Relaxed structures: P-3m1 La2O2Se(01-11) on R-3m Ca2PI(10-14)

5 cells of La2O2Se(01-11) on 4 of Ca2PI(10-14), with [10-1-1] along [3-2-1-1]; the film is strained by −1.7% and −4.5% in the plane and +2.4% along its normal. The learned potential PET-MAD placed the film on the substrate, for up to three pairs of terminations. DFT then relaxed up to 6 Å on each side of the interface, with the rest of the substrate held and the rest of the film rigid, and the same atoms of each slab alone.

The interface (48 Ca, 24 I, 60 La, 60 O, 24 P and 30 Se atoms), relaxed in r2SCAN+rVV10:
246
Lattice="4.289 8.8878 0 -12.867 8.8878 0 0 0 50.4" pbc="T T F"
I -2.145 3.005 7.338
I -10.723 11.893 7.338
I -6.434 11.893 7.338
I -2.145 11.893 7.338
Ca -4.289 5.642 7.385
Ca 0 5.642 7.385
Ca -8.578 14.529 7.385
Ca -4.289 14.529 7.385
P -6.434 7.388 7.473
P -2.144 7.388 7.473
P 2.144 7.388 7.473
P -6.433 16.276 7.473
Ca 0 0.368 7.695
Ca -8.578 9.256 7.695
Ca -4.289 9.256 7.695
Ca 0 9.256 7.695
Ca -10.723 7.644 10.296
Ca -6.434 7.643 10.296
Ca -2.145 7.643 10.296
Ca 2.144 7.644 10.296
P 0 0.621 10.527
P -8.578 9.509 10.527
P -4.289 9.509 10.527
P 0 9.509 10.527
I -4.29 5.045 10.556
I -0.001 5.045 10.556
I -8.579 13.932 10.556
I -4.29 13.932 10.556
Ca -2.144 2.474 10.732
Ca -10.722 11.362 10.732
Ca -6.433 11.362 10.732
Ca -2.144 11.362 10.732
Ca 0 0.82 13.35
Ca -8.578 9.708 13.35
Ca -4.289 9.708 13.35
Ca 0 9.708 13.35
P -2.145 2.679 13.594
I -6.434 7.122 13.594
I -2.144 7.122 13.594
I 2.145 7.122 13.594
P -10.723 11.566 13.594
P -6.434 11.566 13.594
P -2.144 11.566 13.594
I -6.433 16.01 13.594
Ca -4.289 4.537 13.838
Ca 0 4.537 13.838
Ca -8.578 13.425 13.838
Ca -4.289 13.425 13.838
Ca -2.144 2.89 16.435
Ca -10.723 11.778 16.435
Ca -6.434 11.778 16.435
Ca -2.144 11.778 16.435
I 0 0.304 16.679
P -4.289 4.748 16.679
P 0 4.748 16.679
I -8.578 9.192 16.679
I -4.289 9.192 16.679
I 0 9.192 16.679
P -8.578 13.636 16.679
P -4.289 13.636 16.679
Ca -6.434 6.606 16.923
Ca -2.144 6.606 16.923
Ca 2.144 6.606 16.923
Ca -6.434 15.494 16.923
Ca -4.263 4.947 19.5
Ca 0.037 4.993 19.527
Ca -4.329 13.809 19.493
Ca -8.616 13.868 19.53
I -2.162 2.394 19.678
P -6.458 6.776 19.714
I -2.169 11.213 19.718
P -2.114 6.818 19.772
P 2.159 6.868 19.823
I -6.46 11.195 19.757
I -10.696 11.251 19.766
P -6.445 15.721 19.75
Ca -4.273 8.604 19.961
Ca -8.576 8.66 20.012
Ca -8.596 17.614 19.979
Ca 0.027 8.685 20.086
Ca -6.452 6.834 22.458
Ca -6.462 15.911 22.517
I -4.449 4.34 22.746
I -0.028 4.532 22.711
Ca -1.987 7.027 22.664
I -4.439 13.163 22.705
P 0.002 0.245 22.789
P -4.252 8.627 22.782
I -8.681 13.325 22.772
Ca -2.252 2.043 22.899
Ca 2.289 7.232 22.867
P -8.562 8.729 22.939
Ca -2.339 10.656 22.944
P -0.006 9.048 23.008
Ca -6.354 10.352 23.088
Ca -10.664 10.623 23.117
O -2.544 2.329 25.171
O 3.018 7.381 25.234
O -6.177 9.807 25.275
O -4.435 5.962 25.572
O -7.793 13.095 25.8
La -0.885 0.898 25.945
La -4.366 8.262 25.89
Se -3.018 11.109 25.858
Se -1.508 7.408 26.033
La -2.616 4.582 26.059
Se -10.839 9.346 26.105
Se -4.859 14.717 26.141
Se 0.34 3.793 26.231
La -7.985 8.647 26.232
La -0.177 10.22 26.169
La -7.865 15.312 26.159
La -5.96 11.881 26.285
La -6.234 5.025 26.496
La 1.319 6.656 26.517
La -9.643 12.116 26.675
O -6.242 7.363 27.142
O -4.421 3.56 27.157
O 1.532 8.959 27.17
O -7.846 10.77 27.37
O -9.681 14.38 27.385
O -0.476 1.289 28.447
O -2.185 4.855 28.442
O -3.896 8.499 28.424
O -7.351 15.6 28.491
O -5.534 12.032 28.583
La -2.118 7.146 29.239
La -0.373 3.563 29.28
La -11.518 8.954 29.304
La -3.749 10.691 29.32
La -5.509 14.323 29.318
Se -0.906 9.954 29.381
Se -2.61 13.557 29.441
Se 0.767 6.421 29.508
La -5.747 7.516 29.537
Se -8.639 8.224 29.458
La -4.025 3.89 29.575
La 1.965 9.252 29.576
Se -10.333 11.771 29.553
La -7.434 11.023 29.683
La -9.189 14.62 29.691
O -2.216 2.612 30.416
O -3.936 6.182 30.376
O 3.785 7.986 30.449
O -5.607 9.723 30.442
O -7.353 13.318 30.441
O 0.051 3.847 31.73
O -1.665 7.402 31.73
O -11.1 9.18 31.73
O -3.38 10.957 31.73
O -5.096 14.512 31.73
La 0.144 6.106 32.555
La -9.292 7.883 32.555
La -1.571 9.661 32.555
La -11.007 11.438 32.555
La -3.287 13.216 32.555
Se -4.691 3.596 32.696
Se -6.406 7.151 32.696
Se 1.314 8.929 32.696
Se -8.122 10.706 32.696
Se -9.838 14.261 32.696
La -1.804 2.858 32.836
La -3.52 6.414 32.836
La -5.235 9.969 32.836
La -6.951 13.524 32.836
La -8.667 17.079 32.836
O 0.004 1.562 33.665
O -1.711 5.117 33.665
O -3.427 8.672 33.665
O -5.142 12.228 33.665
O -6.858 15.783 33.665
O 0.536 6.321 34.969
O -8.899 8.098 34.969
O -1.179 9.876 34.969
O -10.615 11.653 34.969
O -2.895 13.431 34.969
La 2.345 5.024 35.795
La -7.091 6.801 35.795
La 0.629 8.579 35.795
La -8.806 10.357 35.795
La -1.086 12.134 35.795
Se -2.49 2.514 35.935
Se -4.206 6.069 35.935
Se 3.515 7.847 35.935
Se -5.921 9.624 35.935
Se -7.637 13.18 35.935
La 0.397 1.777 36.075
La -1.319 5.332 36.075
La -3.035 8.887 36.075
La -4.75 12.442 36.075
La -6.466 15.997 36.075
O 0.49 4.035 36.904
O -1.226 7.591 36.904
O -10.662 9.368 36.904
O -2.942 11.146 36.904
O -4.657 14.701 36.904
O -4.983 3.461 38.208
O -6.699 7.016 38.208
O 1.022 8.794 38.208
O -8.414 10.571 38.208
O -10.13 14.126 38.208
La -4.881 5.718 38.981
La 2.839 7.496 38.981
La -6.596 9.274 38.981
La 1.124 11.051 38.981
La -8.312 12.829 38.981
Se -0.269 1.45 39.129
Se -1.984 5.005 39.129
Se -3.7 8.56 39.129
Se -5.415 12.115 39.129
Se -7.131 15.67 39.129
La 0.891 4.273 39.328
La -8.545 6.05 39.328
La -0.825 7.828 39.328
La -10.261 9.605 39.328
La -2.541 11.383 39.328
O -6.742 4.748 40.148
O 0.979 6.525 40.148
O -8.457 8.303 40.148
O -0.737 10.08 40.148
O -10.173 11.858 40.148
O -2.718 2.412 41.293
O -4.433 5.967 41.293
O 3.287 7.745 41.293
O -6.149 9.522 41.293
O -7.865 13.077 41.293
La -0.935 1.093 42.102
La -2.651 4.648 42.102
La -4.367 8.203 42.102
La -6.082 11.758 42.102
La -7.798 15.313 42.102
La -6.289 5.014 42.522
La 1.431 6.791 42.522
La -8.005 8.569 42.522
La -0.284 10.347 42.522
La -9.72 12.124 42.522
Se 0.19 3.911 42.614
Se -1.526 7.466 42.614
Se -10.962 9.243 42.614
Se -3.242 11.021 42.614
Se -4.957 14.576 42.614
O -4.462 3.72 43.116
O -6.177 7.276 43.116
O 1.543 9.053 43.116
O -7.893 10.831 43.116
O -9.609 14.386 43.116

The strained slab of P-3m1 La2O2Se(01-11) alone (60 La, 60 O and 30 Se atoms), relaxed in r2SCAN+rVV10:
150
Lattice="4.289 8.8878 0 -12.867 8.8878 0 0 0 30.72" pbc="T T F"
O -2.784 2.349 6.507
O -4.499 5.904 6.507
O 3.221 7.681 6.507
O -6.215 9.459 6.507
O -7.93 13.014 6.507
La -0.958 1.058 7.116
Se 0.279 3.935 7.068
La -2.673 4.613 7.116
Se -1.436 7.49 7.068
La -4.389 8.168 7.116
Se -10.872 9.268 7.068
Se -3.152 11.046 7.068
La -6.105 11.723 7.116
Se -4.868 14.601 7.068
La -7.82 15.278 7.116
La -6.302 4.976 7.536
La 1.418 6.753 7.536
La -8.018 8.531 7.536
La -0.297 10.309 7.536
La -9.733 12.086 7.536
O -4.512 3.662 8.346
O -6.228 7.217 8.346
O 1.492 8.995 8.346
O -7.944 10.773 8.346
O -9.659 14.328 8.346
O -0.483 1.337 9.5
O -2.199 4.892 9.5
O -3.914 8.447 9.5
O -5.63 12.002 9.5
O -7.345 15.558 9.5
La -0.39 3.595 10.316
La -2.105 7.15 10.316
La -11.541 8.928 10.316
La -3.821 10.705 10.316
La -5.536 14.26 10.316
Se 0.775 6.423 10.527
Se -8.661 8.201 10.527
Se -0.941 9.978 10.527
Se -10.376 11.756 10.528
Se -2.656 13.533 10.527
La -4.051 3.923 10.676
La -5.767 7.478 10.676
La 1.953 9.255 10.676
La -7.482 11.033 10.676
La -9.198 14.588 10.676
O -2.225 2.628 11.467
O -3.94 6.183 11.467
O 3.78 7.96 11.467
O -5.656 9.738 11.467
O -7.372 13.293 11.467
O 0.023 3.84 12.771
O -1.693 7.395 12.771
O -11.129 9.172 12.771
O -3.409 10.95 12.771
O -5.124 14.505 12.771
La 0.116 6.098 13.597
La -9.32 7.876 13.597
La -1.6 9.653 13.597
La -11.036 11.431 13.597
La -3.316 13.208 13.597
Se -4.719 3.589 13.737
Se -6.435 7.144 13.737
Se 1.285 8.921 13.737
Se -8.151 10.699 13.737
Se -9.866 14.254 13.737
La -1.833 2.851 13.877
La -3.548 6.406 13.877
La -5.264 9.961 13.877
La -6.98 13.516 13.877
La -8.695 17.072 13.877
O -0.024 1.555 14.706
O -1.74 5.11 14.706
O -3.455 8.665 14.706
O -5.171 12.22 14.706
O -6.886 15.775 14.706
O 0.508 6.313 16.011
O -8.928 8.091 16.011
O -1.208 9.868 16.011
O -10.644 11.646 16.011
O -2.923 13.423 16.011
La 2.316 5.016 16.836
La -7.119 6.794 16.836
La 0.601 8.572 16.836
La -8.835 10.349 16.836
La -1.115 12.127 16.836
Se -2.519 2.507 16.976
Se -4.234 6.062 16.976
Se 3.486 7.839 16.976
Se -5.95 9.617 16.976
Se -7.665 13.172 16.976
La 0.368 1.769 17.116
La -1.348 5.324 17.116
La -3.063 8.88 17.116
La -4.779 12.435 17.116
La -6.494 15.99 17.116
O 0.461 4.028 17.945
O -1.254 7.583 17.945
O -10.69 9.361 17.945
O -2.97 11.138 17.945
O -4.686 14.693 17.945
O -6.727 7.009 19.25
O 0.993 8.786 19.25
O -8.443 10.564 19.25
O -0.723 12.341 19.25
O -10.158 14.119 19.25
La -4.909 5.711 20.023
La 2.811 7.488 20.023
La -6.625 9.266 20.023
La 1.095 11.043 20.023
La -8.341 12.821 20.023
Se -0.297 1.442 20.17
Se -2.013 4.998 20.17
Se -3.728 8.553 20.17
Se -5.444 12.108 20.17
Se -7.16 15.663 20.17
La 0.862 4.265 20.369
La -8.574 6.043 20.369
La -0.853 7.82 20.369
La -10.289 9.598 20.369
La -2.569 11.375 20.369
O -6.77 4.74 21.189
O 0.95 6.518 21.189
O -8.486 8.295 21.189
O -0.765 10.073 21.189
O -10.201 11.85 21.189
O -2.746 2.404 22.334
O -4.462 5.959 22.334
O 3.258 7.737 22.334
O -6.178 9.515 22.334
O -7.893 13.07 22.334
La -0.964 1.085 23.144
La -2.679 4.64 23.144
La -4.395 8.195 23.144
La -6.111 11.75 23.144
La -7.826 15.305 23.144
La -6.318 5.006 23.564
La 1.403 6.784 23.564
La -8.033 8.561 23.564
La -0.313 10.339 23.564
La -9.749 12.117 23.564
Se 0.161 3.903 23.655
Se -1.554 7.458 23.655
Se -10.99 9.236 23.655
Se -3.27 11.013 23.655
Se -4.986 14.569 23.655
O -4.49 3.713 24.157
O -6.206 7.268 24.157
O 1.515 9.046 24.157
O -7.921 10.823 24.157
O -9.637 14.378 24.157
